Relaxed structures from a DFT study of a free-standing (101) film of 4 cation layers cut from polar orthorhombic (Pca21) HfO2; polar axis c, bare

They can include metastable forms, forms that only their symmetry keeps from distorting, and reference structures, such as a clean host or a free molecule. Many lattices were held, and may come from another functional. Learned potentials proposed many of the starting structures, and made any amorphous part.

A film (8 Hf and 16 O atoms), relaxed in r2SCAN+rVV10:
24
Lattice="5.0147 0 0 0 7.2581 0 0 0 21.4" pbc="T T F"
O 1.974 5.894 6.993
O 4.634 3.208 7.846
O 2.186 2.083 7.894
Hf 1.298 4.204 7.89
Hf 1.393 0.204 8.121
O 0.194 5.824 8.715
Hf 3.683 2.362 9.411
O 2.471 4.166 9.469
O 2.64 0.012 9.63
O 0.197 1.032 9.626
Hf 3.815 5.548 10.135
O 4.81 3.832 10.569
O 2.648 2.093 11.332
Hf 1.343 0.361 11.402
O 2.289 5.524 11.683
O 4.629 6.535 11.722
Hf 1.271 3.742 12.122
O 0.284 1.901 12.36
O 2.226 0.266 13.166
Hf 3.584 1.743 13.335
Hf 3.654 5.832 13.429
O 0.172 4.587 13.481
O 2.731 3.568 13.615
O 4.299 0.151 14.407

A film (8 Hf and 16 O atoms), relaxed in r2SCAN+rVV10:
24
Lattice="5.0147 0 0 0 7.2581 0 0 0 20.4" pbc="T T F"
O 4.641 2.893 7.016
O 2.167 2.065 7.201
O 2.43 5.687 7.195
Hf 1.408 0.195 7.475
Hf 1.104 4.044 7.598
O 0.019 5.894 7.592
Hf 3.692 2.214 8.658
O 0.293 0.975 8.936
O 2.71 0.214 8.991
O 2.507 3.893 9.056
Hf 3.663 5.591 9.061
O 0.006 3.913 9.394
O 2.781 2.039 10.686
O 4.677 6.447 10.704
Hf 1.378 0.342 10.76
O 2.323 5.631 10.821
Hf 1.46 3.753 11.197
O 0.341 1.998 11.482
O 2.319 0.296 12.504
Hf 3.688 1.8 12.548
O 0.278 4.569 12.514
Hf 3.797 5.843 12.471
O 2.841 3.683 12.743
O 4.58 0.149 13.384
